Relaxed surfaces of CuSiP2 (I-42d)

Miller indices refer to the conventional cell with roughly a = 5.2 Å, c = 10.4 Å. A slab's termination, or an adsorbate's site, needn't be the most stable one. Unless it was free, the lattice is the bulk crystal's, which may come from another functional.

A (112) slab (6 Cu, 12 P and 6 Si atoms), relaxed in r2SCAN with the first 8 atoms held:
24
Lattice="6.3342 0 0 0 7.4377 0 0 0 20.9179" pbc="T T F"
P 2.126 0.005 10.089
P 5.293 1.854 10.089
P 2.133 3.713 10.08
P 5.3 5.584 10.08
Cu 0 0 10.837
Cu 3.167 1.859 10.837
Si 0 3.719 10.837
Si 3.167 5.578 10.837
P 4.374 0.036 6.957
P 1.207 1.824 6.957
P 4.456 3.75 7.44
P 1.288 5.548 7.44
Si 2.309 0.09 7.847
Si 5.476 1.77 7.847
Cu 2.292 3.641 7.83
Cu 5.459 5.656 7.83
Si 4.658 0.135 12.661
Si 1.49 1.724 12.661
P 0.421 3.635 13.024
P 3.589 5.662 13.024
Cu 4.581 3.712 13.164
Cu 1.413 5.585 13.164
P 0.367 0.015 13.439
P 3.534 1.844 13.439

A (112) slab (6 Cu, 12 P and 6 Si atoms), relaxed in r2SCAN with the first 12 atoms held:
24
Lattice="6.3342 0 0 0 7.4377 0 0 0 20.9179" pbc="T T F"
P 0.367 0.015 6.229
P 3.534 1.844 6.229
Cu 4.581 3.712 6.504
Cu 1.413 5.585 6.504
P 0.421 3.635 6.644
P 3.589 5.662 6.644
Si 4.658 0.135 7.007
Si 1.49 1.724 7.007
Cu 0 0 8.83
Cu 3.167 1.859 8.83
Si 0 3.719 8.83
Si 3.167 5.578 8.83
P 5.305 1.871 9.576
P 2.138 7.426 9.576
P 2.125 3.725 9.684
P 5.292 5.572 9.684
Si 2.313 0.08 11.818
Si 5.48 1.779 11.818
Cu 2.306 3.634 11.912
Cu 5.473 5.663 11.912
P 4.474 3.751 12.282
P 1.307 5.546 12.282
P 4.374 0.054 12.721
P 1.207 1.805 12.721

A (112) slab with NH3 added as an adsorbate (6 Cu, 3 H, 1 N, 12 P and 6 Si atoms), relaxed in r2SCAN with the first 12 atoms held:
28
Lattice="6.3342 0 0 0 7.4377 0 0 0 20.9179" pbc="T T F"
P 0.367 0.015 6.229
P 3.534 1.844 6.229
Cu 4.581 3.712 6.504
Cu 1.413 5.585 6.504
P 0.421 3.635 6.644
P 3.589 5.662 6.644
Si 4.658 0.135 7.007
Si 1.49 1.724 7.007
Cu 0 0 8.83
Cu 3.167 1.859 8.83
Si 0 3.719 8.83
Si 3.167 5.578 8.83
P 5.324 1.866 9.534
P 2.14 0.001 9.587
P 2.139 3.739 9.645
P 5.198 5.428 9.836
Si 5.454 2.233 11.724
Si 2.335 0.498 11.792
P 4.542 4.378 11.78
Cu 2.291 4.081 11.86
Cu 5.523 6.356 12.077
P 1.352 6.041 12.517
P 1.183 2.246 12.638
P 4.313 0.674 12.836
H 1.01 0.052 14.425
N 1.414 6.547 14.371
H 2.382 6.594 14.685
H 0.883 5.898 14.945

A (112) slab with NH3 added as an adsorbate (6 Cu, 3 H, 1 N, 12 P and 6 Si atoms), relaxed in r2SCAN with the first 12 atoms held:
28
Lattice="6.3342 0 0 0 7.4377 0 0 0 20.9179" pbc="T T F"
P 4.374 0.036 5.707
P 1.207 1.824 5.707
P 4.456 3.75 6.19
P 1.288 5.548 6.19
Si 2.309 0.09 6.597
Si 5.476 1.77 6.597
Cu 2.292 3.641 6.58
Cu 5.459 5.656 6.58
P 2.126 0.005 8.839
P 5.293 1.854 8.839
P 2.133 3.713 8.83
P 5.3 5.584 8.83
Si 6.303 3.713 9.542
Si 3.146 5.593 9.497
Cu 3.196 1.874 9.724
Cu 0.013 0.016 9.777
Si 0.723 1.459 11.566
P 3.02 5.359 11.7
Cu 4.05 3.426 11.828
P 6.231 3.508 11.771
P 2.872 1.638 12.062
Cu 0.853 5.487 12.075
Si 3.935 7.205 12.411
P 6.13 7.275 12.73
H 2.361 6.818 14.265
N 3.379 6.918 14.282
H 3.789 6.071 14.67
H 3.628 0.28 14.857
